Relaxed surfaces of B37N35 (P1)

Miller indices refer to the conventional cell with roughly a = 11.2 Å, b = 6.6 Å, c = 9.5 Å, alpha = 95.7°, beta = 88.0°, gamma = 75.1°. A slab's termination, or an adsorbate's site, needn't be the most stable one. Unless it was free, the lattice is the bulk crystal's, which may come from another functional.

A (100) slab (B37N35), relaxed in r2SCAN with the first 27 atoms held:
72
Lattice="6.6455 0 0 -0.9442 9.417 0 0 0 23.8456" pbc="T T F"
B 4.319 2.193 9.982
N 1.467 1.686 10.174
B 0.044 1.434 10.279
N 3.842 0.926 10.484
B 2.418 0.673 10.58
N 6.215 0.165 10.779
B 3.848 9.328 10.881
N 0.998 8.82 11.075
B -0.424 8.567 11.174
N 3.372 8.058 11.374
B 1.95 7.804 11.471
N 5.746 7.295 11.666
B 4.323 7.042 11.768
N 1.474 6.532 11.962
B 0.051 6.28 12.063
N 3.847 5.771 12.26
B 2.425 5.518 12.361
N -0.424 5.009 12.558
B 4.798 4.757 12.661
N 1.949 4.248 12.859
B 0.526 3.996 12.961
N 4.322 3.489 13.161
B 2.9 3.236 13.263
N 0.05 2.728 13.461
B 5.273 2.477 13.564
N 2.424 1.967 13.763
B 1.001 1.715 13.864
N 0.291 1.56 6.242
B 5.92 0.818 6.53
B 1.228 0.614 6.8
N 4.321 9.154 7.024
B 2.755 0.661 7.068
B 2.937 9.007 7.268
N 0.031 8.578 7.38
B 5.299 8.188 7.492
B 0.99 7.55 7.825
N 2.422 7.75 7.764
N 4.797 6.967 8.036
B 3.369 6.728 8.145
N 0.519 6.265 8.337
B 5.751 5.973 8.45
B 1.466 5.239 8.748
N 2.892 5.471 8.652
N 5.27 4.715 8.963
B 3.846 4.464 9.061
N 0.994 3.971 9.264
B 6.221 3.707 9.363
N 3.368 3.203 9.573
B 1.943 2.953 9.662
N 5.741 2.444 9.877
N 4.797 1.212 14.074
B 3.373 0.961 14.176
N 0.524 0.443 14.359
B 5.748 0.198 14.463
N 1.953 9.104 14.671
B 0.531 8.854 14.767
N 4.325 8.346 14.969
B 2.902 8.095 15.067
N 0.055 7.58 15.269
B 5.278 7.34 15.359
N 2.427 6.819 15.564
B 1.005 6.564 15.659
B 3.373 5.806 15.945
N 4.795 6.063 15.853
N 0.532 5.283 16.148
B 5.756 5.076 16.224
N 2.903 4.513 16.426
B 1.48 4.215 16.537
N 5.245 3.753 16.715
B 3.843 3.525 16.775
N 1.036 2.931 17.004
B -0.247 3.052 16.964

A (100) slab (B37N35), relaxed in r2SCAN with the first 27 atoms held:
72
Lattice="6.6455 0 0 -0.9442 9.417 0 0 0 23.9283" pbc="T T F"
N 2.403 8.91 10.162
B 0.981 8.656 10.265
N 4.777 8.148 10.458
B 3.354 7.895 10.557
N 0.505 7.386 10.757
B 5.728 7.132 10.854
N 2.878 6.623 11.049
B 1.456 6.37 11.151
N 5.252 5.86 11.345
B 3.829 5.608 11.446
N 0.98 5.099 11.644
B -0.443 4.846 11.745
N 3.354 4.337 11.942
B 1.931 4.086 12.044
N 5.727 3.576 12.242
B 4.304 3.324 12.344
N 1.455 2.817 12.545
B 0.032 2.564 12.647
N 3.828 2.056 12.844
B 2.406 1.805 12.947
N 6.202 1.295 13.147
B 4.779 1.043 13.247
N 1.929 0.536 13.446
B 0.507 0.28 13.546
N 3.359 9.189 13.741
B 1.936 8.938 13.838
N 5.733 8.423 14.035
N 1.46 8.755 6.668
B 0.318 8.161 6.825
B 2.427 7.735 7.043
N 3.822 7.926 7.104
N -0.462 7.094 7.188
B 4.739 6.896 7.319
N 1.929 6.363 7.48
B 0.525 6.062 7.572
N 4.299 5.58 7.774
B 2.874 5.339 7.86
N 0.028 4.803 8.052
B 5.246 4.561 8.152
N 2.4 4.054 8.342
B 0.981 3.788 8.441
N 4.773 3.29 8.648
B 3.35 3.037 8.741
N 0.502 2.524 8.945
B 5.723 2.276 9.046
B 1.455 1.514 9.346
N 2.874 1.775 9.261
B 3.825 0.759 9.645
N 5.247 1.016 9.567
N 0.974 0.25 9.865
B 6.195 0.001 9.952
B 4.309 8.176 14.129
N 1.459 7.66 14.326
B 0.038 7.409 14.425
N 3.832 6.904 14.624
B 2.411 6.654 14.722
N -0.439 6.134 14.93
B 4.779 5.898 15.018
N 1.934 5.379 15.227
B 0.518 5.129 15.321
N 4.298 4.626 15.521
B 2.871 4.364 15.62
N 0.043 3.845 15.826
B 5.268 3.644 15.898
N 2.385 3.079 16.124
B 0.958 2.813 16.223
N 4.79 2.383 16.391
B 3.371 2.096 16.5
B 5.591 1.293 16.812
N 0.469 1.444 16.759
B 1.659 0.701 17.043
B 3.253 0.527 17.108
